Relaxed crystal structures

SrZn3Te4 (I-42m), relaxed in r2SCAN:
{"group": "I-42m", "cell": {"a": 6.546, "c": 12.489}, "sites": [["Sr", "2a", 0, 0, 0], ["Zn", "2b", 0, 0, 0.5], ["Zn", "4d", 0, 0.5, 0.25], ["Te", "8i", 0.2831, 0.2831, 0.1398]]}

SrTe (F-43m), relaxed in r2SCAN:
{"group": "F-43m", "cell": {"a": 7.448}, "sites": [["Sr", "4a", 0, 0, 0], ["Te", "4c", 0.25, 0.25, 0.25]]}

SrSiP2 (I-42d), relaxed in HSEsol:
{"group": "I-42d", "cell": {"a": 6.801, "c": 7.717}, "sites": [["Si", "4a", 0, 0, 0], ["Sr", "4b", 0, 0, 0.5], ["P", "8d", 0.1591, 0.25, 0.125]]}

Sr2PI (R-3m), relaxed in r2SCAN:
{"group": "R-3m", "cell": {"a": 4.53, "c": 23.505}, "sites": [["Sr", "6c", 0, 0, 0.2314], ["P", "3b", 0, 0, 0.5], ["I", "3a", 0, 0, 0]]}

SrMgPI (P3m1), relaxed in r2SCAN:
{"group": "P3m1", "cell": {"a": 4.3, "c": 7.729}, "sites": [["Sr", "1a", 0, 0, 0], ["P", "1b", "1/3", "2/3", 0.2251], ["Mg", "1c", "2/3", "1/3", 0.3356], ["I", "1c", "2/3", "1/3", 0.7103]]}

Sr2TeSe (R-3m), relaxed in r2SCAN:
{"group": "R-3m", "cell": {"a": 4.583, "c": 22.539}, "sites": [["Sr", "6c", 0, 0, 0.245], ["Se", "3b", 0, 0, 0.5], ["Te", "3a", 0, 0, 0]]}

SrCa3P2I2 (R-3m), relaxed in r2SCAN:
{"group": "R-3m", "cell": {"a": 8.722, "c": 22.724}, "sites": [["Sr", "6c", 0, 0, 0.2356], ["Ca", "18h", 0.501, 0.499, 0.2278], ["P", "3b", 0, 0, 0.5], ["P", "9d", 0.5, 0, 0.5], ["I", "3a", 0, 0, 0], ["I", "9e", 0.5, 0, 0]]}

Sr3AsI3 (I4132), relaxed in r2SCAN:
{"group": "I4_132", "cell": {"a": 13.104}, "sites": [["Sr", "24g", 0.125, 0.1116, 0.3616], ["As", "8a", 0.125, 0.125, 0.125], ["I", "24h", 0.125, 0.3786, 0.8714]]}

SrCa2PSI (P3m1), relaxed in r2SCANh:
{"group": "P3m1", "cell": {"a": 4.324, "c": 10.902}, "sites": [["P", "1a", 0, 0, 0], ["Ca", "1b", "1/3", "2/3", 0.138], ["S", "1c", "2/3", "1/3", 0.3109], ["Sr", "1a", 0, 0, 0.4414], ["I", "1b", "1/3", "2/3", 0.654], ["Ca", "1c", "2/3", "1/3", 0.8822]]}

SrMgSbI (P3m1), relaxed in r2SCAN:
{"group": "P3m1", "cell": {"a": 4.68, "c": 7.777}, "sites": [["Sr", "1a", 0, 0, 0], ["Sb", "1b", "1/3", "2/3", 0.2466], ["Mg", "1c", "2/3", "1/3", 0.3595], ["I", "1c", "2/3", "1/3", 0.7363]]}

Sr2TeS (R-3m), relaxed in r2SCANh:
{"group": "R-3m", "cell": {"a": 4.49, "c": 22.188}, "sites": [["Sr", "6c", 0, 0, 0.2423], ["S", "3b", 0, 0, 0.5], ["Te", "3a", 0, 0, 0]]}

BaSr3Te2Se2 (R-3m), relaxed in r2SCANh:
{"group": "R-3m", "cell": {"a": 9.311, "c": 22.883}, "sites": [["Ba", "6c", 0, 0, 0.2442], ["Sr", "18h", 0.4997, 0.5003, 0.2454], ["Se", "3b", 0, 0, 0.5], ["Se", "9d", 0.5, 0, 0.5], ["Te", "3a", 0, 0, 0], ["Te", "9e", 0.5, 0, 0]]}

BaSr3Te2Se2 (R-3m), relaxed in r2SCAN:
{"group": "R-3m", "cell": {"a": 9.313, "c": 22.896}, "sites": [["Ba", "6c", 0, 0, 0.2442], ["Sr", "18h", 0.4997, 0.5003, 0.2453], ["Se", "3b", 0, 0, 0.5], ["Se", "9d", 0.5, 0, 0.5], ["Te", "3a", 0, 0, 0], ["Te", "9e", 0.5, 0, 0]]}

BaSr3Te2Se2 (R-3m), relaxed in r2SCAN:
{"group": "R-3m", "cell": {"a": 4.652, "c": 45.664}, "sites": [["Ba", "3a", 0, 0, 0], ["Sr", "3b", 0, 0, 0.5], ["Sr", "6c", 0, 0, 0.2528], ["Te", "6c", 0, 0, 0.1236], ["Se", "6c", 0, 0, 0.3758]]}

BaSr3Te2Se2 (R3m), relaxed in r2SCAN:
{"group": "R3m", "cell": {"a": 4.645, "c": 45.753}, "sites": [["Ba", "3a", 0, 0, 0], ["Sr", "3a", 0, 0, 0.2529], ["Sr", "3a", 0, 0, 0.5001], ["Sr", "3a", 0, 0, 0.7572], ["Te", "3a", 0, 0, 0.3809], ["Te", "3a", 0, 0, 0.8765], ["Se", "3a", 0, 0, 0.1287], ["Se", "3a", 0, 0, 0.6244]]}
